Relaxed structures from a DFT study of C on Si's site in SiO2 (P3221)

They can include metastable forms, forms that only their symmetry keeps from distorting, and reference structures, such as a clean host or a free molecule. Many lattices were held, and may come from another functional. Learned potentials proposed many of the starting structures, and made any amorphous part.

A supercell with the defect (1 C, 48 O and 23 Si atoms, charge +1, net moment 1 μB), relaxed in r2SCAN:
72
Lattice="0 -8.5203 -5.416 0 8.5203 -5.416 9.8384 0 -5.416" pbc="T T T"
O 8.121 0.634 -13.822
O 6.177 -1.055 -13.306
O 8.657 3.148 -13.284
Si 7.175 0.033 -12.656
Si 9.7 -4.278 -12.598
Si 9.702 4.182 -12.621
O 8.725 -3.144 -11.999
O 6.28 1.191 -11.982
O 8.952 5.295 -11.74
O 3.205 -0.614 -11.474
O 8.122 -0.635 -11.526
O 5.733 3.715 -11.542
Si 8.644 -2.004 -10.855
Si 6.298 2.358 -10.869
Si 3.753 -1.955 -10.786
Si 8.707 6.534 -10.734
O 7.728 -6.005 -10.251
O 7.787 2.546 -10.27
O 5.235 -1.691 -10.215
O 2.78 2.437 -10.209
O 0.241 -1.633 -9.925
O 7.676 -2.491 -9.663
O 7.566 6.093 -9.68
O 0.319 1.765 -9.601
O 5.339 1.969 -9.629
O 2.773 -2.349 -9.547
Si 8.717 1.984 -9.069
Si 3.845 2.07 -9.059
Si 8.664 -6.502 -9.032
Si 6.21 -2.235 -9.048
Si 6.108 6.34 -9.042
Si 1.328 -2.207 -8.893
O 3.368 0.567 -8.563
O 5.64 -3.627 -8.471
O 8.135 0.625 -8.435
O 5.554 4.973 -8.389
O 0.862 -3.6 -8.268
O 3.81 -5.411 -7.909
O 8.833 3.106 -7.915
O 6.293 -1.162 -7.844
O 3.786 3.119 -7.838
O 1.397 -1.128 -7.591
Si 4.752 -4.256 -7.287
Si 7.262 -0.023 -7.234
Si 4.716 4.279 -7.188
C 1.932 -0.343 -6.74
O 1.337 -7.382 -6.583
O 3.782 -3.117 -6.642
O 6.316 1.095 -6.56
O 1.35 0.778 -6.537
O 3.765 5.357 -6.448
O 0.896 3.345 -6.276
O 8.259 -0.668 -6.133
O 5.717 3.623 -6.104
O 0.771 -4.888 -5.998
O 2.972 -0.649 -6.045
Si 1.287 -6.29 -5.392
Si 3.676 -2.079 -5.432
Si 1.369 2.082 -5.436
Si 6.255 2.256 -5.437
O 2.836 2.331 -4.866
O 0.278 -1.74 -4.811
O 5.096 -1.681 -4.813
O 2.682 -2.563 -4.279
O 0.345 1.661 -4.279
O 5.29 1.759 -4.231
Si 1.233 -2.269 -3.612
Si 3.814 1.949 -3.621
O 0.706 -3.641 -2.975
O 3.254 0.589 -2.966
O 1.348 -1.141 -2.467
Si 2.284 0 -1.812

A supercell with the defect (1 C, 48 O and 23 Si atoms, charge +1, net moment 1 μB), relaxed in HSE06:
72
Lattice="0 -8.5203 -5.416 0 8.5203 -5.416 9.8384 0 -5.416" pbc="T T T"
O 8.131 0.645 -13.809
O 6.186 -1.044 -13.319
O 8.672 3.156 -13.292
Si 7.183 0.032 -12.658
Si 9.705 -4.279 -12.597
Si 9.71 4.183 -12.618
O 8.727 -3.155 -11.994
O 6.29 1.181 -11.975
O 8.957 5.279 -11.723
O 8.124 -0.651 -11.537
O 3.212 -0.634 -11.492
O 5.726 3.697 -11.545
Si 8.637 -2.014 -10.857
Si 6.29 2.348 -10.868
Si 3.749 -1.965 -10.786
Si 8.702 6.524 -10.734
O 7.769 2.547 -10.258
O 7.721 -6.006 -10.238
O 5.218 -1.692 -10.199
O 2.766 2.452 -10.194
O 7.661 -2.494 -9.676
O 7.548 6.094 -9.695
O 2.756 -2.346 -9.558
O 0.311 1.758 -9.611
O 5.324 1.954 -9.639
Si 8.714 1.99 -9.072
Si 3.839 2.082 -9.063
Si 8.666 -6.499 -9.03
Si 6.207 -2.23 -9.046
Si 6.101 6.348 -9.044
Si 1.322 -2.204 -8.89
O 3.376 0.576 -8.55
O 5.648 -3.615 -8.453
O 8.145 0.637 -8.422
O 5.555 4.988 -8.379
O 0.873 -3.589 -8.248
O 3.814 -5.395 -7.923
O 6.305 -1.151 -7.854
O 8.846 3.117 -7.932
O 3.796 3.129 -7.846
O 1.406 -1.109 -7.606
Si 4.755 -4.255 -7.285
Si 7.275 -0.025 -7.234
Si 4.726 4.278 -7.188
C 1.936 -0.343 -6.743
O 1.355 -7.389 -6.572
O 3.789 -3.122 -6.633
O 1.364 0.775 -6.535
O 6.332 1.082 -6.546
O 3.777 5.339 -6.43
O 0.904 3.339 -6.286
O 8.269 -0.687 -6.146
O 5.733 3.61 -6.122
O 0.765 -4.902 -6.002
O 2.962 -0.664 -6.049
Si 1.287 -6.294 -5.39
Si 3.667 -2.084 -5.429
Si 1.365 2.079 -5.44
Si 6.258 2.251 -5.438
O 2.822 2.331 -4.856
O 0.263 -1.747 -4.805
O 5.078 -1.679 -4.802
O 0.223 6.877 -4.494
O 2.667 -2.569 -4.288
O 0.329 1.661 -4.299
O 5.278 1.768 -4.245
Si 1.229 -2.261 -3.614
Si 3.811 1.96 -3.623
O 0.708 -3.621 -2.957
O 3.266 0.605 -2.955
O 1.359 -1.122 -2.488
Si 2.296 0.002 -1.815

A supercell with the defect (1 C, 48 O and 23 Si atoms, charge +1, net moment 1 μB), relaxed in PBEsol:
72
Lattice="0 -8.5203 -5.416 0 8.5203 -5.416 9.8384 0 -5.416" pbc="T T T"
O 8.105 0.615 -13.837
O 6.152 -1.07 -13.285
O 8.637 3.138 -13.271
Si 7.158 0.032 -12.652
Si 9.699 -4.277 -12.594
Si 9.694 4.186 -12.629
O 8.714 -3.134 -12.009
O 6.255 1.202 -11.989
O 8.935 5.316 -11.766
O 3.207 -0.587 -11.451
O 8.115 -0.617 -11.507
O 5.73 3.737 -11.519
Si 8.649 -1.996 -10.85
Si 6.296 2.364 -10.86
Si 3.764 -1.947 -10.786
Si 8.712 6.547 -10.735
O 7.741 -5.995 -10.269
O 7.802 2.56 -10.282
O 5.261 -1.685 -10.232
O 2.793 2.421 -10.214
O 0.264 -1.623 -9.943
O 7.586 6.088 -9.66
O 7.701 -2.503 -9.639
O 0.325 1.749 -9.586
O 5.355 1.964 -9.6
O 2.8 -2.368 -9.534
Si 8.719 1.978 -9.069
Si 8.657 -6.51 -9.032
Si 6.217 -2.246 -9.045
Si 3.845 2.036 -9.037
Si 6.11 6.337 -9.046
Si 1.341 -2.211 -8.895
O 3.345 0.545 -8.563
O 5.638 -3.653 -8.491
O 8.126 0.605 -8.453
O 5.543 4.953 -8.42
O 0.866 -3.615 -8.279
O 3.795 -5.428 -7.882
O 8.824 3.091 -7.895
O 6.279 -1.183 -7.82
O 3.762 3.105 -7.818
O 1.395 -1.129 -7.59
Si 4.747 -4.258 -7.285
Si 7.25 -0.023 -7.234
Si 4.706 4.281 -7.195
C 1.942 -0.324 -6.759
O 3.768 -3.104 -6.662
O 1.318 -7.374 -6.598
O 1.346 0.796 -6.556
O 6.291 1.108 -6.579
O 3.75 5.377 -6.472
O 0.897 3.371 -6.265
O 2.984 -0.623 -6.053
O 8.256 -0.637 -6.112
O 5.715 3.646 -6.094
O 0.778 -4.871 -5.977
Si 1.282 -6.292 -5.387
Si 3.685 -2.061 -5.442
Si 1.373 2.091 -5.437
Si 6.253 2.263 -5.44
O 2.852 2.35 -4.874
O 0.297 -1.721 -4.825
O 5.119 -1.659 -4.835
O 2.704 -2.555 -4.27
O 0.358 1.648 -4.269
O 5.304 1.753 -4.216
Si 1.239 -2.271 -3.615
Si 3.814 1.943 -3.617
O 0.704 -3.663 -3.005
O 3.246 0.565 -2.984
O 1.333 -1.162 -2.439
Si 2.277 -0.003 -1.809

A supercell with the defect (1 C, 48 O and 23 Si atoms, charge +1, net moment 1 μB), relaxed in RPBE:
72
Lattice="0 -8.5203 -5.416 0 8.5203 -5.416 9.8384 0 -5.416" pbc="T T T"
O 8.126 0.591 -13.837
O 6.151 -1.083 -13.272
O 8.631 3.128 -13.27
Si 9.683 -4.274 -12.599
Si 7.161 0.03 -12.647
Si 9.684 4.189 -12.63
O 8.696 -3.118 -12.025
O 6.246 1.213 -12.007
O 8.901 5.341 -11.807
O 8.111 -0.6 -11.478
O 5.741 3.759 -11.51
O 3.209 -0.571 -11.44
Si 6.308 2.372 -10.866
Si 8.647 -1.995 -10.842
Si 3.766 -1.946 -10.79
Si 8.709 6.555 -10.743
O 7.756 -6.012 -10.284
O 7.824 2.564 -10.297
O 5.274 -1.685 -10.246
O 2.816 2.455 -10.238
O 7.71 -2.525 -9.624
O 0.353 1.746 -9.575
O 5.378 1.961 -9.593
O 7.606 6.07 -9.647
O 2.811 -2.381 -9.527
Si 3.855 2.043 -9.052
Si 8.718 1.971 -9.064
Si 8.671 -6.524 -9.035
Si 6.215 -2.26 -9.046
Si 6.12 6.327 -9.044
Si 1.339 -2.218 -8.906
O 3.373 0.529 -8.594
O 5.626 -3.675 -8.505
O 8.115 0.588 -8.464
O 5.548 4.933 -8.43
O 0.849 -3.632 -8.308
O 3.781 -5.445 -7.858
O 8.792 3.084 -7.88
O 6.259 -1.199 -7.81
O 3.755 3.088 -7.806
O 1.371 -1.13 -7.586
Si 4.74 -4.261 -7.279
Si 7.229 -0.022 -7.235
Si 4.703 4.277 -7.195
C 1.928 -0.318 -6.757
O 3.754 -3.101 -6.661
O 1.311 -7.359 -6.609
O 1.333 0.814 -6.568
O 6.256 1.116 -6.597
O 3.733 5.381 -6.488
O 0.881 3.403 -6.224
O 2.984 -0.606 -6.053
O 8.237 -0.61 -6.092
O 5.72 3.665 -6.078
O 0.772 -4.849 -5.974
Si 1.294 -6.275 -5.392
Si 3.692 -2.054 -5.438
Si 1.373 2.107 -5.422
Si 6.253 2.265 -5.44
O 2.862 2.37 -4.875
O 0.303 -1.725 -4.819
O 5.138 -1.65 -4.844
O 0.281 6.905 -4.557
O 2.723 -2.55 -4.249
O 0.374 1.641 -4.241
O 5.314 1.746 -4.203
Si 1.244 -2.279 -3.605
Si 3.816 1.936 -3.61
O 0.723 -3.688 -3.009
O 3.242 0.544 -3
O 1.314 -1.173 -2.415
Si 2.27 -0.004 -1.807
